Relaxed structures from a DFT study of Si on Al's site next to interstitial H in Al2O3 (R-3c)

They can include metastable forms and reference structures, such as a clean host or a free molecule. Learned potentials proposed many of the starting structures, and made any amorphous part.

A periodic cell (Al75HO114Si, charge -1, net moment 1 μB), relaxed in r2SCAN:
191
Lattice="4.7594 10.9914 -4.332 7.1392 -9.6175 -4.332 -11.8986 -1.3739 -4.332" pbc="T T T"
O -0.729 -1.493 -11.905
O 1.644 0.112 -11.917
O -0.921 1.38 -11.906
Al -0.001 0.001 -11.079
Al 0.001 -2.747 -10.589
Al -2.378 1.373 -10.592
Al 2.383 1.373 -10.591
O -1.648 -2.861 -9.752
O -1.439 -0.003 -9.762
O -3.839 4.126 -9.753
O -1.65 -5.38 -9.748
O -3.84 -4.124 -9.745
O 0.919 -4.121 -9.745
O 3.106 -2.857 -9.747
O -4.033 -1.265 -9.74
O 0.737 -1.266 -9.748
O 5.46 -1.295 -9.693
O 3.29 -0.003 -9.743
O 5.481 1.249 -9.73
O -4.028 1.262 -9.74
O 0.736 1.263 -9.748
O -1.648 2.859 -9.745
O 3.111 2.86 -9.747
O 0.923 4.112 -9.749
O -1.655 5.383 -9.748
Al -4.765 -5.499 -8.906
Al 0.003 -5.503 -8.898
Al -2.373 -1.372 -8.93
Al 2.385 -1.373 -8.903
Al 7.139 -1.355 -8.916
Al 0.004 2.744 -8.906
Al 4.775 2.738 -8.916
Al -4.766 2.752 -8.93
Al -2.375 6.876 -8.898
Al -4.765 -8.25 -8.424
Al -2.376 -4.128 -8.428
Al 2.383 -4.124 -8.422
Al -4.76 0 -8.368
Al 0.01 -0.005 -8.432
Al 4.769 0.004 -8.419
Al 9.51 0.006 -8.419
Al -2.377 4.128 -8.428
Al 2.387 4.12 -8.424
Al -4.76 8.248 -8.422
O -0.937 -9.623 -7.574
O -3.114 -8.352 -7.581
O -5.491 -6.766 -7.579
O -0.739 -6.749 -7.582
O -3.304 -5.501 -7.586
O 1.456 -5.482 -7.574
O -5.498 -4.255 -7.588
O -0.73 -4.235 -7.581
O 4.034 -4.229 -7.585
O -3.1 -2.644 -7.598
O 1.659 -2.639 -7.581
O 6.414 -2.641 -7.574
O -5.726 -1.468 -7.639
O -0.889 -1.395 -7.589
O 3.831 -1.371 -7.573
O 8.599 -1.375 -7.573
O -3.007 -0.103 -7.639
O 1.65 -0.112 -7.581
O 6.411 -0.114 -7.564
O -0.706 1.488 -7.588
O 4.028 1.483 -7.573
O 8.79 1.487 -7.564
O -5.548 1.57 -7.639
O 1.465 2.749 -7.579
O 6.214 2.747 -7.564
O -3.301 2.76 -7.598
O -5.487 4.05 -7.589
O -0.724 4.01 -7.586
O 4.024 4.008 -7.574
O 8.789 4.013 -7.573
O -7.868 5.607 -7.581
O -3.108 5.607 -7.582
O 1.65 5.601 -7.581
O -5.684 6.878 -7.581
O -0.926 6.857 -7.582
O -3.121 8.124 -7.574
O 1.568 -8.269 -7.453
Al -7.143 -6.872 -6.742
Al -2.38 -6.871 -6.742
Al 2.374 -6.863 -6.713
Al -4.755 -2.796 -6.749
Al 0.021 -2.765 -6.74
Al 4.76 -2.749 -6.747
Al 9.519 -2.744 -6.742
Al -7.183 1.394 -6.749
Al -2.341 1.402 -6.749
Al 2.382 1.371 -6.742
Al 7.139 1.374 -6.722
Al -4.756 5.523 -6.74
Al 0 5.496 -6.742
Al 4.758 5.495 -6.747
Al -2.383 9.609 -6.713
H -4.76 0 -6.605
Al -4.762 -5.514 -6.254
Al 4.757 -5.499 -6.259
Al -7.189 -1.417 -6.296
Al -2.319 -1.395 -6.296
Al 2.38 -1.376 -6.257
Al 7.137 -1.376 -6.26
Al 4.758 2.749 -6.26
Al -9.534 2.759 -6.254
Al -4.772 2.812 -6.296
Al 0.016 2.755 -6.254
Al 2.377 6.873 -6.259
Al 7.137 6.87 -6.257
Al -0.004 -5.5 -6.248
Al -2.375 6.868 -6.248
O 3.1 -8.12 -5.398
O 5.68 -6.874 -5.415
O 0.907 -6.83 -5.361
O -1.659 -5.605 -5.415
O 3.112 -5.597 -5.411
O 7.859 -5.604 -5.417
O -8.79 -4.013 -5.413
O -4.04 -4.04 -5.419
O 0.732 -4.01 -5.415
O 5.484 -4.017 -5.416
O -1.444 -2.761 -5.42
O 3.295 -2.754 -5.416
O -6.218 -2.74 -5.42
O -3.956 -1.597 -5.424
O -8.809 -1.492 -5.42
O 0.73 -1.484 -5.413
O 5.475 -1.501 -5.43
O -6.545 0.102 -5.424
O -1.658 0.107 -5.42
O 3.105 0.109 -5.421
O -8.619 1.396 -5.419
O 0.924 1.371 -5.416
O 5.679 1.376 -5.408
O -3.779 1.494 -5.424
O -6.404 2.632 -5.42
O -1.621 2.643 -5.419
O 3.107 2.639 -5.413
O 0.736 4.239 -5.417
O -4.027 4.252 -5.42
O 5.481 4.251 -5.43
O -1.456 5.488 -5.415
O 3.297 5.502 -5.416
O 0.725 6.76 -5.415
O 5.486 6.766 -5.416
O 3.116 8.346 -5.411
O 0.936 9.618 -5.398
Si -4.76 0 -5.199
Al 4.742 -8.253 -4.584
Al -2.395 -4.121 -4.574
Al 2.377 -4.128 -4.571
Al -9.512 0.012 -4.574
Al -0.009 0.001 -4.566
Al 4.758 -0.008 -4.598
Al -2.374 4.109 -4.574
Al 2.379 4.127 -4.574
Al 4.755 8.248 -4.571
Al 2.378 -6.881 -4.087
Al -0.005 -2.75 -4.09
Al 4.75 -2.755 -4.1
Al 2.372 1.373 -4.096
Al -0.004 5.503 -4.092
Al 4.758 5.507 -4.1
Al -4.769 -2.711 -4.04
Al -2.408 1.347 -4.04
Al -7.103 1.363 -4.04
O -0.92 -4.127 -3.253
O 3.995 -1.281 -3.257
O 4.019 1.257 -3.266
O 1.647 2.863 -3.254
O 3.823 4.14 -3.256
O 1.656 -5.381 -3.241
O 3.837 -4.122 -3.249
O -3.097 -2.87 -3.242
O 1.644 -2.866 -3.249
O -0.717 -1.269 -3.242
O 1.456 0.001 -3.25
O -0.717 1.266 -3.25
O -3.106 2.874 -3.242
O -0.917 4.124 -3.249
O 1.645 5.39 -3.248
O -5.522 -1.377 -3.121
O -3.187 0.028 -3.121
Al -2.372 -1.373 -2.381
Al 2.354 -1.384 -2.408
Al -0.002 2.748 -2.41
Al -4.76 0 -2.096
Al -0.002 0.005 -1.916
O 0.92 -1.378 -1.083
O 0.734 1.49 -1.083
O -1.609 -0.119 -1.029
